Relaxed structures from a DFT study of Nb on Mo's site beside a vacancy of Te in free-standing monolayer 2H-MoTe2

They can include metastable forms and reference structures, such as a clean host or a free molecule. Learned potentials proposed many of the starting structures, and made any amorphous part.

A slab (Mo35NbTe71, charge -1, net moment 2 μB), relaxed in r2SCAN+rVV10:
107
Lattice="21.2375 0 0 -10.6187 18.3922 0 0 0 20" pbc="T T F"
Te 3.594 2.037 8.133
Te 17.643 2.037 8.133
Te 7.098 2.043 8.245
Te 14.139 2.044 8.245
Te 0 2.098 8.168
Te -1.791 5.147 8.156
Te 1.791 5.147 8.156
Te -3.548 8.192 8.242
Te 0 8.184 8.248
Te 3.547 8.192 8.242
Te -8.84 17.341 8.172
Te 8.84 17.34 8.172
Te 10.619 2.044 8.274
Te 5.313 5.11 8.261
Te 8.853 5.112 8.266
Te 12.384 5.112 8.266
Te 15.924 5.11 8.261
Te 7.082 8.179 8.272
Te 10.619 8.179 8.287
Te 14.155 8.179 8.272
Te -5.31 11.242 8.278
Te -1.771 11.246 8.258
Te 1.77 11.246 8.258
Te 5.31 11.243 8.278
Te 8.85 11.243 8.277
Te 12.387 11.243 8.278
Te -7.076 14.295 8.255
Te -3.537 14.302 8.259
Te 0 14.304 8.269
Te 3.536 14.302 8.259
Te 7.075 14.295 8.255
Te 10.618 14.316 8.285
Te -5.302 17.365 8.256
Te -1.763 17.366 8.253
Te 1.763 17.366 8.253
Te 5.301 17.365 8.256
Mo 1.857 3.066 9.881
Mo 19.381 3.065 9.881
Nb 0 0.033 9.955
Mo 3.508 0.039 9.991
Mo 7.094 0.007 10.041
Mo 14.143 0.007 10.041
Mo 17.729 0.039 9.991
Mo 5.292 3.028 10.02
Mo 15.945 3.028 10.02
Mo -3.514 6.143 10.019
Mo 0 6.094 9.989
Mo 3.513 6.143 10.019
Mo -1.78 9.199 10.043
Mo 1.779 9.199 10.043
Mo -8.821 15.346 10.046
Mo -5.311 15.315 10.048
Mo 5.31 15.315 10.048
Mo 8.821 15.346 10.046
Mo 8.841 3.07 10.059
Mo 12.396 3.07 10.059
Mo 7.085 6.131 10.057
Mo 10.618 6.124 10.07
Mo 14.151 6.131 10.057
Mo -5.303 9.189 10.062
Mo 5.303 9.189 10.062
Mo 8.842 9.202 10.073
Mo 12.395 9.202 10.073
Mo -7.082 12.269 10.067
Mo -3.53 12.267 10.061
Mo 0 12.255 10.057
Mo 3.53 12.267 10.061
Mo 7.081 12.269 10.067
Mo 10.618 12.262 10.071
Mo -1.775 15.331 10.056
Mo 1.774 15.331 10.056
Mo 0 18.38 10.056
Te 3.456 2.042 11.802
Te 7.054 2.043 11.838
Te 10.618 2.041 11.844
Te 14.183 2.043 11.838
Te 17.781 2.042 11.802
Te -1.738 5.019 11.765
Te 1.738 5.02 11.765
Te 5.278 5.089 11.806
Te 15.959 5.088 11.806
Te 0 8.13 11.802
Te -3.524 8.153 11.844
Te 3.524 8.153 11.843
Te 0 14.305 11.844
Te 10.618 14.343 11.829
Te -8.857 17.43 11.829
Te -5.343 17.397 11.799
Te 5.342 17.397 11.799
Te 8.857 17.43 11.829
Te 8.84 5.105 11.86
Te 12.396 5.105 11.86
Te 7.069 8.167 11.859
Te 10.618 8.175 11.86
Te 14.168 8.167 11.859
Te -5.303 11.239 11.851
Te -1.766 11.229 11.851
Te 1.766 11.229 11.851
Te 5.303 11.239 11.851
Te 8.847 11.25 11.867
Te 12.39 11.25 11.867
Te -7.08 14.322 11.855
Te -3.543 14.313 11.852
Te 3.542 14.313 11.852
Te 7.079 14.322 11.855
Te -1.778 17.373 11.85
Te 1.777 17.373 11.85

A slab (Mo35NbTe71, charge -1, net moment 2 μB), relaxed in HSE06:
107
Lattice="21.0747 0 0 -10.5374 18.2512 0 0 0 20" pbc="T T F"
Te 3.571 2.014 8.141
Te 17.503 2.014 8.14
Te 14.027 2.024 8.25
Te 0 2.076 8.203
Te -1.776 5.117 8.159
Te 1.776 5.116 8.159
Te -3.52 8.134 8.246
Te 3.52 8.133 8.246
Te -8.764 17.198 8.174
Te 8.764 17.198 8.173
Te 7.047 2.024 8.25
Te 10.537 2.026 8.286
Te 5.271 5.067 8.276
Te 8.786 5.071 8.271
Te 12.289 5.071 8.271
Te 15.804 5.068 8.275
Te 0 8.125 8.261
Te 7.028 8.114 8.276
Te 10.537 8.113 8.296
Te 14.047 8.115 8.276
Te -5.269 11.156 8.288
Te -1.757 11.162 8.264
Te 1.757 11.162 8.264
Te 5.269 11.155 8.288
Te 8.782 11.154 8.281
Te 12.292 11.154 8.281
Te -7.017 14.181 8.259
Te -3.508 14.192 8.266
Te 0 14.195 8.281
Te 3.508 14.192 8.265
Te 7.017 14.181 8.259
Te 10.538 14.204 8.298
Te -5.26 17.231 8.273
Te -1.749 17.231 8.26
Te 1.748 17.231 8.26
Te 5.26 17.231 8.272
Mo 1.863 3.06 9.887
Mo 19.212 3.06 9.886
Mo 3.477 0.037 9.998
Mo 7.048 0.009 10.044
Mo 14.027 0.008 10.043
Mo 17.598 0.037 9.997
Mo 5.257 2.993 10.021
Mo 15.818 2.993 10.02
Mo 0 6.049 9.992
Mo -3.481 6.105 10.018
Mo 3.481 6.105 10.018
Mo -1.771 9.134 10.043
Mo 1.771 9.134 10.043
Mo -8.743 15.226 10.046
Mo 8.743 15.226 10.045
Nb 10.537 18.243 9.955
Mo 8.771 3.048 10.06
Mo 12.304 3.048 10.059
Mo 7.037 6.085 10.056
Mo 10.537 6.072 10.069
Mo 14.038 6.085 10.055
Mo -5.263 9.115 10.061
Mo 5.263 9.115 10.061
Mo 8.772 9.131 10.072
Mo 12.303 9.131 10.072
Mo -3.5 12.174 10.062
Mo 0 12.158 10.058
Mo 3.5 12.174 10.061
Mo 7.031 12.173 10.067
Mo 10.537 12.159 10.069
Mo 14.044 12.173 10.067
Mo -5.268 15.189 10.051
Mo -1.764 15.214 10.058
Mo 1.764 15.214 10.058
Mo 5.269 15.189 10.05
Mo 0 18.233 10.058
Te 3.44 2.026 11.803
Te 7.004 2.026 11.836
Te 10.538 2.024 11.834
Te 14.071 2.026 11.835
Te 17.635 2.026 11.802
Te -1.73 4.995 11.768
Te 1.73 4.995 11.768
Te 5.237 5.049 11.791
Te 15.838 5.048 11.79
Te -3.498 8.094 11.839
Te 0 8.074 11.793
Te 3.498 8.094 11.839
Te 10.537 8.11 11.849
Te -1.753 11.144 11.846
Te 1.753 11.144 11.846
Te -5.263 11.151 11.84
Te 5.263 11.151 11.84
Te -3.514 14.2 11.849
Te 0 14.195 11.836
Te 3.515 14.2 11.849
Te 10.537 14.229 11.813
Te -1.762 17.238 11.848
Te 1.762 17.238 11.847
Te -8.782 17.281 11.831
Te -5.298 17.261 11.79
Te 5.299 17.261 11.789
Te 8.781 17.281 11.831
Te 8.774 5.065 11.855
Te 12.301 5.065 11.854
Te 7.015 8.103 11.852
Te 14.059 8.103 11.852
Te 8.78 11.16 11.86
Te 12.295 11.16 11.86
Te -7.023 14.206 11.852
Te 7.023 14.206 11.851

A slab (Mo35NbTe71, charge -2, net moment 1 μB), relaxed in r2SCAN+rVV10:
107
Lattice="21.2375 0 0 -10.6187 18.3922 0 0 0 20" pbc="T T F"
Te 0 2.119 8.038
Te 3.565 2.042 8.233
Te 17.673 2.042 8.234
Te 7.087 2.043 8.341
Te 14.15 2.042 8.341
Te -1.784 5.117 8.252
Te 1.783 5.118 8.252
Te 5.314 5.11 8.331
Te 15.923 5.11 8.331
Te -3.543 8.183 8.336
Te 0 8.196 8.304
Te 3.543 8.183 8.336
Te -1.772 11.248 8.349
Te 1.771 11.248 8.349
Te -8.869 17.37 8.284
Te -5.298 17.361 8.321
Te -1.764 17.367 8.347
Te 1.763 17.366 8.347
Te 5.298 17.361 8.321
Te 8.868 17.37 8.284
Te 10.619 2.043 8.364
Te 8.851 5.11 8.368
Te 12.386 5.11 8.368
Te 7.08 8.178 8.374
Te 10.619 8.178 8.384
Te 14.157 8.178 8.374
Te -5.311 11.243 8.367
Te 5.311 11.243 8.367
Te 8.85 11.245 8.381
Te 12.387 11.245 8.381
Te -7.083 14.305 8.351
Te -3.538 14.303 8.353
Te 0 14.306 8.354
Te 3.537 14.303 8.353
Te 7.082 14.305 8.351
Te 10.618 14.312 8.358
Mo -1.727 2.99 9.932
Mo 1.727 2.989 9.932
Nb 0 0.231 10.028
Mo 0 6.127 10.05
Mo 3.534 0.022 10.064
Mo 17.703 0.021 10.065
Mo 5.281 3.053 10.1
Mo 15.956 3.052 10.1
Mo -3.529 6.121 10.099
Mo 3.529 6.121 10.099
Mo -1.763 9.194 10.125
Mo 1.762 9.194 10.125
Mo 0 12.262 10.145
Mo -8.85 15.339 10.13
Mo -5.31 15.332 10.136
Mo -1.769 15.328 10.146
Mo 1.769 15.328 10.146
Mo 5.309 15.332 10.136
Mo 8.849 15.338 10.13
Mo -3.539 18.388 10.128
Mo 0 18.386 10.148
Mo 3.539 18.388 10.128
Mo 8.842 3.061 10.152
Mo 12.395 3.061 10.152
Mo 7.071 6.122 10.151
Mo 10.618 6.128 10.168
Mo 14.166 6.122 10.151
Mo -5.296 9.194 10.154
Mo 5.296 9.194 10.154
Mo 8.846 9.199 10.172
Mo 12.392 9.199 10.172
Mo -7.073 12.273 10.162
Mo -3.535 12.264 10.151
Mo 3.534 12.264 10.151
Mo 7.073 12.272 10.162
Mo 10.618 12.276 10.167
Te 3.398 2.041 11.848
Te 17.839 2.041 11.848
Te -1.706 4.974 11.808
Te 1.706 4.974 11.808
Te 7.031 2.041 11.918
Te 10.618 2.038 11.941
Te 14.206 2.041 11.918
Te 5.266 5.082 11.909
Te 15.971 5.082 11.909
Te -3.51 8.136 11.92
Te 0 8.122 11.894
Te 3.509 8.136 11.921
Te 7.061 8.164 11.949
Te 14.177 8.164 11.949
Te -5.301 11.24 11.947
Te -1.765 11.224 11.933
Te 1.764 11.224 11.933
Te 5.3 11.24 11.948
Te -7.089 14.341 11.937
Te -3.546 14.315 11.937
Te 0 14.305 11.938
Te 3.546 14.315 11.937
Te 7.089 14.34 11.937
Te 10.618 14.351 11.936
Te -5.35 17.401 11.897
Te -1.782 17.374 11.935
Te 1.782 17.374 11.935
Te 5.349 17.4 11.897
Te -8.887 17.477 11.883
Te 8.886 17.477 11.884
Te 8.835 5.099 11.95
Te 12.402 5.099 11.95
Te 10.619 8.174 11.962
Te 8.844 11.255 11.958
Te 12.393 11.255 11.958

A slab (Mo35NbTe71, charge -2, net moment 3 μB), relaxed in r2SCAN+rVV10:
107
Lattice="21.2375 0 0 -10.6187 18.3922 0 0 0 20" pbc="T T F"
Te 3.627 1.996 8.069
Te 17.603 1.994 8.068
Te -1.744 5.175 8.144
Te 1.742 5.178 8.141
Te -8.776 17.359 8.095
Te 8.77 17.36 8.095
Te 7.142 2.017 8.157
Te 10.616 2.028 8.243
Te 14.09 2.016 8.156
Te 8.845 5.108 8.193
Te 12.388 5.108 8.193
Te -3.548 8.208 8.175
Te -0.002 8.229 8.23
Te 3.543 8.209 8.175
Te 7.073 8.172 8.197
Te 10.616 8.178 8.241
Te 14.16 8.171 8.197
Te -5.309 11.246 8.237
Te 5.304 11.247 8.237
Te -1.772 11.256 8.192
Te 1.767 11.257 8.191
Te 8.849 11.251 8.195
Te 12.384 11.251 8.195
Te -7.045 14.285 8.163
Te -3.526 14.302 8.183
Te -0.003 14.303 8.229
Te 3.52 14.302 8.183
Te 7.04 14.285 8.163
Te -1.755 17.348 8.178
Te 1.749 17.348 8.178
Te 5.277 5.063 8.306
Te 15.956 5.062 8.306
Te 10.616 14.374 8.313
Te -5.297 17.374 8.294
Te 5.291 17.374 8.294
Mo 7.182 0.029 10
Mo 14.049 0.029 10
Mo 3.473 0.084 9.999
Mo 17.758 0.084 9.999
Te -0.004 2.159 10.001
Mo 5.38 2.877 10
Mo 15.852 2.876 10
Mo 8.825 3.074 10.001
Mo 12.407 3.074 10.001
Mo 2.356 3.308 10
Mo 18.872 3.305 10
Mo 7.117 6.147 10.001
Mo 10.616 6.096 10.001
Mo 14.117 6.146 10.001
Mo -3.455 6.227 10
Mo 0.001 6.181 9.999
Mo 3.451 6.228 10
Mo -1.813 9.242 10
Mo 1.808 9.243 10
Mo 5.305 9.178 10.001
Mo 8.815 9.22 10.001
Mo 12.418 9.219 10.001
Mo 15.928 9.178 10.001
Mo -0.003 12.244 10
Mo 10.616 12.231 10.001
Mo -3.507 12.289 10.001
Mo 3.502 12.29 10.001
Mo 7.098 12.287 10.001
Mo 14.135 12.286 10.001
Mo -5.295 15.241 10
Mo 5.289 15.241 10
Mo -1.792 15.337 10
Mo 1.786 15.337 10
Mo -8.685 15.377 10
Mo 8.679 15.377 10
Nb 10.616 17.942 10
Mo -0.003 18.325 10
Te 5.277 5.063 11.694
Te 15.956 5.062 11.694
Te 10.616 14.375 11.688
Te -5.298 17.375 11.706
Te 5.292 17.374 11.706
Te 7.141 2.017 11.844
Te 10.616 2.027 11.758
Te 14.09 2.016 11.844
Te 8.845 5.108 11.808
Te 12.388 5.108 11.808
Te -3.547 8.207 11.826
Te -0.002 8.228 11.77
Te 3.543 8.209 11.825
Te 7.072 8.172 11.805
Te 10.616 8.178 11.761
Te 14.161 8.171 11.805
Te -5.309 11.246 11.765
Te 5.304 11.247 11.765
Te -1.772 11.256 11.809
Te 1.767 11.256 11.81
Te 8.849 11.251 11.807
Te 12.384 11.251 11.807
Te -7.045 14.285 11.838
Te -3.526 14.302 11.818
Te -0.003 14.303 11.772
Te 3.52 14.302 11.818
Te 7.04 14.286 11.838
Te -1.756 17.348 11.823
Te 1.75 17.348 11.823
Te 3.626 1.995 11.93
Te 17.604 1.993 11.932
Te -1.744 5.176 11.856
Te 1.742 5.178 11.858
Te -8.776 17.36 11.905
Te 8.77 17.361 11.905

A slab (Mo35NbTe71, charge +1, net moment 2 μB), relaxed in HSE06:
107
Lattice="21.0747 0 0 -10.5374 18.2512 0 0 0 20" pbc="T T F"
Te 0 2.071 8.014
Te 3.484 2.062 8.312
Te 17.591 2.062 8.314
Te -1.776 5.05 8.287
Te 1.777 5.05 8.285
Te 0 8.122 8.328
Te -7.019 14.183 8.342
Te 7.019 14.183 8.344
Te -8.794 17.235 8.345
Te 8.794 17.234 8.345
Te 7.019 2.037 8.377
Te 10.537 2.036 8.395
Te 14.056 2.037 8.376
Te 5.276 5.073 8.357
Te 8.78 5.073 8.393
Te 12.294 5.073 8.395
Te 15.798 5.072 8.357
Te -3.518 8.11 8.355
Te 3.519 8.11 8.356
Te 7.03 8.109 8.384
Te 10.537 8.111 8.409
Te 14.045 8.109 8.384
Te -5.275 11.149 8.394
Te 5.275 11.149 8.393
Te -1.76 11.161 8.36
Te 1.761 11.161 8.36
Te 8.779 11.15 8.393
Te 12.295 11.151 8.393
Te -3.517 14.203 8.379
Te 0 14.2 8.376
Te 3.518 14.203 8.38
Te 10.537 14.191 8.398
Te -5.266 17.24 8.351
Te -1.754 17.247 8.37
Te 1.754 17.247 8.371
Te 5.267 17.24 8.351
Mo -1.576 2.982 9.994
Mo 1.577 2.982 9.992
Mo 3.506 0.043 10.1
Mo 17.57 0.042 10.101
Nb -0.001 0.292 10.071
Mo 5.229 3.055 10.138
Mo 15.844 3.054 10.138
Mo 0.001 6.043 10.061
Mo 3.506 6.065 10.128
Mo 17.568 6.067 10.129
Mo -1.754 9.119 10.136
Mo 1.754 9.12 10.136
Mo 7.017 0 10.155
Mo 14.06 0.002 10.155
Mo 8.768 3.047 10.178
Mo 12.308 3.046 10.178
Mo 7.011 6.084 10.175
Mo 10.536 6.075 10.188
Mo 14.065 6.085 10.175
Mo 5.265 9.103 10.168
Mo 8.769 9.129 10.187
Mo 12.307 9.128 10.187
Mo 15.81 9.1 10.168
Mo -7.033 12.191 10.176
Mo -3.506 12.169 10.163
Mo 0.001 12.156 10.154
Mo 3.507 12.169 10.163
Mo 7.032 12.19 10.176
Mo 10.537 12.154 10.183
Mo -8.73 15.182 10.16
Mo -5.301 15.212 10.155
Mo -1.757 15.225 10.161
Mo 1.757 15.224 10.161
Mo 5.301 15.213 10.155
Mo 8.731 15.183 10.16
Mo -0.001 18.249 10.171
Te 6.975 2.031 11.943
Te 14.1 2.03 11.944
Te 3.335 2.055 11.86
Te 17.739 2.055 11.861
Te -1.68 4.955 11.852
Te 1.68 4.954 11.852
Te 5.232 5.058 11.946
Te 15.842 5.058 11.946
Te -3.483 8.078 11.937
Te 0 8.051 11.891
Te 3.484 8.078 11.935
Te -5.262 11.146 11.946
Te -1.752 11.137 11.942
Te 1.752 11.137 11.943
Te 5.262 11.146 11.947
Te -3.522 14.209 11.94
Te 0 14.193 11.941
Te 3.522 14.209 11.941
Te 10.538 14.214 11.938
Te -8.811 17.32 11.891
Te -5.309 17.268 11.922
Te 5.31 17.268 11.922
Te 8.811 17.32 11.892
Te 10.537 2.028 11.959
Te 8.766 5.067 11.972
Te 12.308 5.067 11.97
Te 7.01 8.104 11.973
Te 10.537 8.111 11.97
Te 14.064 8.104 11.973
Te 8.773 11.159 11.975
Te 12.301 11.159 11.975
Te -7.014 14.208 11.986
Te 7.014 14.208 11.986
Te -1.768 17.246 11.955
Te 1.769 17.246 11.954

A slab (Mo35NbTe71, charge +1, net moment 2 μB), relaxed in HSE06:
107
Lattice="21.0747 0 0 -10.5374 18.2512 0 0 0 20" pbc="T T F"
Te -1.781 5.101 8.142
Te -8.745 17.19 8.122
Te 17.543 2.039 8.21
Te 0.009 2.064 8.211
Te 3.528 2.054 8.205
Te 1.788 5.08 8.184
Te 8.75 17.203 8.177
Te 7.036 2.042 8.263
Te 10.533 2.037 8.289
Te 14.039 2.039 8.266
Te 5.272 5.078 8.287
Te 8.785 5.08 8.285
Te 12.293 5.078 8.288
Te 15.807 5.082 8.274
Te -3.521 8.117 8.27
Te 0.003 8.1 8.283
Te 3.525 8.12 8.262
Te 7.032 8.118 8.284
Te 10.537 8.115 8.291
Te 14.044 8.119 8.28
Te 5.267 11.149 8.283
Te 12.293 11.149 8.281
Te -5.268 11.153 8.288
Te -1.758 11.158 8.271
Te 1.758 11.156 8.275
Te 8.783 11.153 8.287
Te -7.024 14.186 8.278
Te -3.513 14.198 8.273
Te -0.004 14.197 8.284
Te 3.511 14.194 8.277
Te 7.022 14.183 8.275
Te 10.546 14.197 8.272
Te -1.755 17.243 8.275
Te 1.75 17.242 8.278
Te 5.247 17.235 8.251
Te -5.272 17.253 8.285
Mo -1.762 3.146 9.929
Mo 1.77 3.087 9.948
Nb -10.469 18.18 9.94
Mo 3.435 0.045 10.011
Mo 17.564 0.009 10.011
Mo 5.256 3.024 10.049
Mo 15.82 3.041 10.041
Mo -0.009 5.977 10.001
Mo -3.463 6.064 10.043
Mo 3.476 6.089 10.05
Mo 8.79 15.222 10.044
Mo -8.785 15.254 10.045
Mo 7.033 0.028 10.058
Mo 10.534 0.003 10.069
Mo 14.058 0.013 10.056
Mo 12.3 3.046 10.071
Mo 8.77 3.055 10.073
Mo 7.03 6.094 10.072
Mo 10.538 6.088 10.079
Mo 14.058 6.096 10.069
Mo -1.77 9.124 10.054
Mo 1.778 9.119 10.055
Mo 5.267 9.117 10.071
Mo 8.782 9.13 10.079
Mo 12.294 9.129 10.078
Mo 15.803 9.116 10.071
Mo -3.506 12.173 10.069
Mo -0.002 12.159 10.065
Mo 3.512 12.168 10.068
Mo 7.02 12.165 10.071
Mo 10.545 12.177 10.069
Mo 14.043 12.164 10.071
Mo -5.273 15.209 10.058
Mo -1.766 15.217 10.067
Mo 1.759 15.213 10.066
Mo 5.273 15.225 10.056
Te 3.43 2.046 11.802
Te 14.073 2.036 11.848
Te 17.652 2.041 11.78
Te -1.715 5.013 11.845
Te 1.722 5.008 11.819
Te 5.25 5.066 11.829
Te 15.833 5.067 11.832
Te 0.002 8.048 11.792
Te -3.501 8.091 11.844
Te -7.037 14.213 11.841
Te -0.003 14.196 11.849
Te 7.035 14.211 11.841
Te 10.545 14.223 11.836
Te -5.312 17.277 11.803
Te 5.286 17.26 11.833
Te 8.793 17.283 11.817
Te 7.008 2.037 11.858
Te 10.535 2.034 11.856
Te 8.778 5.076 11.867
Te 12.303 5.074 11.861
Te 3.504 8.1 11.857
Te 7.023 8.115 11.867
Te 10.538 8.115 11.869
Te 14.053 8.114 11.868
Te -1.754 11.144 11.855
Te 1.754 11.144 11.852
Te -5.265 11.154 11.854
Te 5.264 11.151 11.859
Te 8.783 11.164 11.861
Te 12.292 11.159 11.867
Te -3.521 14.205 11.857
Te 3.519 14.203 11.852
Te -1.766 17.246 11.855
Te 1.763 17.246 11.85
Te -8.784 17.278 11.878

A slab (Mo35NbTe71, charge -1), relaxed in HSE06:
107
Lattice="21.0747 0 0 -10.5374 18.2512 0 0 0 20" pbc="T T F"
Te 0 2.072 8.042
Te 3.481 2.056 8.301
Te 17.593 2.056 8.3
Te -1.773 5.051 8.273
Te 1.773 5.051 8.274
Te 5.272 5.074 8.349
Te 15.803 5.074 8.349
Te 0 8.119 8.322
Te -8.792 17.223 8.282
Te -5.266 17.24 8.335
Te 5.266 17.24 8.334
Te 8.793 17.223 8.281
Te 7.017 2.037 8.36
Te 10.537 2.034 8.379
Te 14.058 2.037 8.359
Te 8.781 5.072 8.382
Te 12.293 5.072 8.382
Te -3.517 8.108 8.35
Te 3.517 8.108 8.35
Te 7.026 8.112 8.38
Te 10.537 8.112 8.388
Te 14.048 8.112 8.379
Te -5.269 11.15 8.372
Te -1.759 11.157 8.356
Te 1.759 11.157 8.356
Te 5.269 11.15 8.372
Te 8.781 11.151 8.381
Te 12.294 11.151 8.381
Te -7.027 14.189 8.356
Te -3.514 14.196 8.361
Te 0 14.199 8.361
Te 3.514 14.196 8.361
Te 7.027 14.19 8.356
Te 10.537 14.191 8.358
Te -1.755 17.242 8.361
Te 1.755 17.242 8.361
Nb 0.001 0.191 10.017
Mo -1.595 3.001 9.983
Mo 1.595 3.001 9.984
Mo 3.489 0.025 10.075
Mo 7.015 0.004 10.136
Mo 14.059 0.004 10.136
Mo 17.586 0.025 10.075
Mo 5.231 3.052 10.121
Mo 15.843 3.051 10.12
Mo 0 6.042 10.054
Mo -3.496 6.06 10.116
Mo 3.496 6.06 10.117
Mo -1.753 9.114 10.127
Mo 1.753 9.114 10.127
Mo -3.51 12.167 10.149
Mo 0 12.165 10.142
Mo 3.51 12.167 10.149
Mo -5.277 15.22 10.137
Mo -1.758 15.213 10.146
Mo 1.758 15.213 10.146
Mo 5.277 15.22 10.136
Mo 8.786 15.213 10.126
Mo 12.288 15.213 10.126
Mo 10.537 -0.001 10.153
Mo 8.768 3.042 10.16
Mo 12.307 3.042 10.16
Mo 7.013 6.08 10.159
Mo 10.537 6.083 10.172
Mo 14.061 6.08 10.159
Mo -5.258 9.117 10.155
Mo 5.258 9.117 10.156
Mo 8.778 9.125 10.171
Mo 12.296 9.125 10.171
Mo -7.02 12.171 10.158
Mo 7.02 12.171 10.158
Mo 10.537 12.173 10.16
Te 3.341 2.042 11.835
Te 17.733 2.042 11.834
Te -1.678 4.956 11.848
Te 1.678 4.956 11.848
Te 6.973 2.029 11.923
Te 10.537 2.026 11.939
Te 14.102 2.029 11.923
Te 5.231 5.054 11.926
Te 8.768 5.064 11.95
Te 12.306 5.064 11.95
Te 15.844 5.054 11.925
Te 0 8.049 11.882
Te -3.485 8.075 11.919
Te 3.485 8.075 11.92
Te 7.01 8.107 11.948
Te 14.064 8.106 11.948
Te -1.752 11.137 11.924
Te 1.752 11.137 11.924
Te -5.261 11.152 11.939
Te 5.261 11.152 11.939
Te 8.778 11.165 11.949
Te 12.297 11.165 11.948
Te -7.038 14.224 11.928
Te -3.523 14.206 11.927
Te 0 14.195 11.929
Te 3.523 14.206 11.927
Te 7.037 14.224 11.927
Te 10.537 14.227 11.926
Te -1.771 17.243 11.93
Te 1.771 17.243 11.93
Te -8.82 17.322 11.88
Te -5.317 17.271 11.898
Te 5.317 17.272 11.897
Te 8.82 17.323 11.88
Te 10.537 8.112 11.958

A slab (Mo35NbTe71, charge -2, net moment 1 μB), relaxed in HSE06:
107
Lattice="21.0747 0 0 -10.5374 18.2512 0 0 0 20" pbc="T T F"
Te 0 2.103 8.056
Te 3.541 2.025 8.232
Te 17.533 2.025 8.232
Te 7.033 2.028 8.34
Te 14.041 2.028 8.339
Te -1.771 5.087 8.251
Te 1.771 5.087 8.252
Te 5.275 5.072 8.329
Te 15.8 5.072 8.329
Te -3.517 8.123 8.333
Te 0 8.14 8.299
Te 3.517 8.123 8.333
Te -1.758 11.164 8.346
Te 1.758 11.164 8.346
Te -7.027 14.193 8.347
Te -3.51 14.194 8.35
Te 0 14.198 8.349
Te 3.51 14.194 8.349
Te 7.028 14.193 8.347
Te -8.795 17.23 8.279
Te -5.255 17.227 8.318
Te -1.75 17.234 8.345
Te 1.749 17.235 8.345
Te 5.255 17.227 8.317
Te 8.796 17.232 8.28
Te 10.537 2.028 8.36
Te 8.784 5.07 8.364
Te 12.29 5.07 8.364
Te 7.026 8.114 8.37
Te 10.537 8.114 8.377
Te 14.049 8.114 8.37
Te -5.27 11.157 8.361
Te 5.271 11.157 8.361
Te 8.782 11.156 8.374
Te 12.293 11.156 8.375
Te 10.538 14.198 8.352
Mo 1.728 2.976 9.929
Mo 19.346 2.976 9.928
Nb 0.003 0.207 10.018
Mo 0 6.095 10.043
Mo 3.511 0.018 10.057
Mo 17.563 0.018 10.057
Mo 5.242 3.032 10.092
Mo 8.776 3.038 10.143
Mo 12.298 3.038 10.142
Mo 15.832 3.031 10.091
Mo -3.507 6.078 10.089
Mo 3.508 6.079 10.09
Mo 7.019 6.075 10.14
Mo 14.056 6.075 10.14
Mo -5.257 9.127 10.143
Mo -1.749 9.126 10.115
Mo 1.749 9.126 10.115
Mo 5.257 9.127 10.143
Mo -7.019 12.175 10.149
Mo -3.51 12.17 10.14
Mo 0 12.171 10.134
Mo 3.51 12.17 10.14
Mo 7.019 12.176 10.149
Mo -8.782 15.214 10.118
Mo -5.269 15.213 10.125
Mo -1.754 15.211 10.135
Mo 1.755 15.211 10.135
Mo 5.269 15.214 10.125
Mo 8.783 15.215 10.118
Mo -3.511 18.247 10.119
Mo 0 18.247 10.138
Mo 3.511 18.247 10.118
Mo 10.537 6.081 10.157
Mo 8.779 9.127 10.16
Mo 12.295 9.126 10.16
Mo 10.537 12.178 10.153
Te 3.379 2.024 11.836
Te 17.696 2.024 11.835
Te -1.698 4.947 11.794
Te 1.697 4.948 11.794
Te 6.979 2.026 11.9
Te 10.537 2.023 11.925
Te 14.096 2.026 11.9
Te 5.228 5.046 11.893
Te 15.846 5.046 11.893
Te 8.768 5.061 11.933
Te 12.306 5.061 11.933
Te -3.485 8.077 11.903
Te 0 8.069 11.881
Te 3.485 8.077 11.903
Te 7.008 8.102 11.929
Te 10.537 8.111 11.944
Te 14.067 8.102 11.93
Te -1.751 11.141 11.915
Te 1.752 11.141 11.915
Te -5.261 11.154 11.93
Te 5.261 11.154 11.93
Te 8.777 11.167 11.938
Te 12.297 11.167 11.938
Te -7.035 14.227 11.918
Te -3.519 14.205 11.919
Te 0 14.197 11.921
Te 3.519 14.205 11.918
Te 7.035 14.228 11.918
Te 10.537 14.235 11.917
Te -1.767 17.241 11.918
Te 1.768 17.241 11.917
Te -8.812 17.333 11.868
Te -5.306 17.264 11.882
Te 5.306 17.264 11.882
Te 8.813 17.334 11.866
